Orthorhombic SrIn2S2Se2 from first principles

This crystal was built from SrGa2S2Se2 (Cccm; itself a constructed crystal) by replacing Ga by In.

r2SCAN: meta-GGA DFT, gave the structure
HSE06: hybrid DFT, at the r2SCAN geometry

Computing times, on virtual CPUs of a shared AMD EPYC server
Method | k-points | One run
r2SCAN | 5×5×3 | 89 s on 1 CPU
HSE06 | 3×3×2 | 43 s on 2 CPUs
HSE12 | 3×3×2 | 54 s on 2 CPUs
One run is the wall time to compute the 14-atom cell from scratch, at fixed geometry with those k-points, plus any analysis of its bands, orbitals and charges, which differs between methods.

The formation energy's elemental references include the S8 molecule. For the thermal conductivity, force constants were fitted to randomly displaced supercells, with k-meshes of their own, for the phonons' Boltzmann equation with three-phonon, four-phonon and isotope scattering. The crystal is perfect, ordered and at its 0 K volume, and conduction and scattering by electrons are left out. With r2SCAN or PBEsol, half of about 90 measured crystals came within a fifth and nine in ten within a factor of 2, not counting the softest and most anharmonic, for which no value is given. Heat that tunnels between modes is added, by Wigner's formula. A random alloy can conduct several times less than an ordered one, and tens of times less if its masses differ widely. A learned potential lacks long-range dipole forces, and is typically 10 to 25% from DFT.

Method | Band gap (eV) | Formation energy (eV/atom) | Volume per atom (Å³) | Mean lattice thermal conductivity at 300 K (W/(m K))
r2SCAN | 2.44 | −1.253 | 27.99 | 1.92
HSE06 | 2.90 | n/a | n/a | n/a

In r2SCAN the gap is indirect; the valence edge is mainly Se p and S p.

At 0 K, r2SCAN finds no imaginary vibration at the zone centre.

The crystal is orthorhombic (Cccm). Its primitive cell in extended XYZ format, in Å:
14
Lattice="3.3443 -5.3832 0 3.3443 5.3832 0 0 0 10.8853" pbc="T T T"
S 1.433 0.844 0
S 5.255 -0.844 0
S 1.433 -0.844 5.443
S 5.255 0.844 5.443
In 3.365 -2.409 0
In 3.323 2.409 0
In 3.365 2.409 5.443
In 3.323 -2.409 5.443
Se 1.672 2.692 3.482
Se 1.672 2.692 7.403
Se 1.672 -2.692 1.961
Se 1.672 -2.692 8.924
Sr 0 0 2.721
Sr 0 0 8.164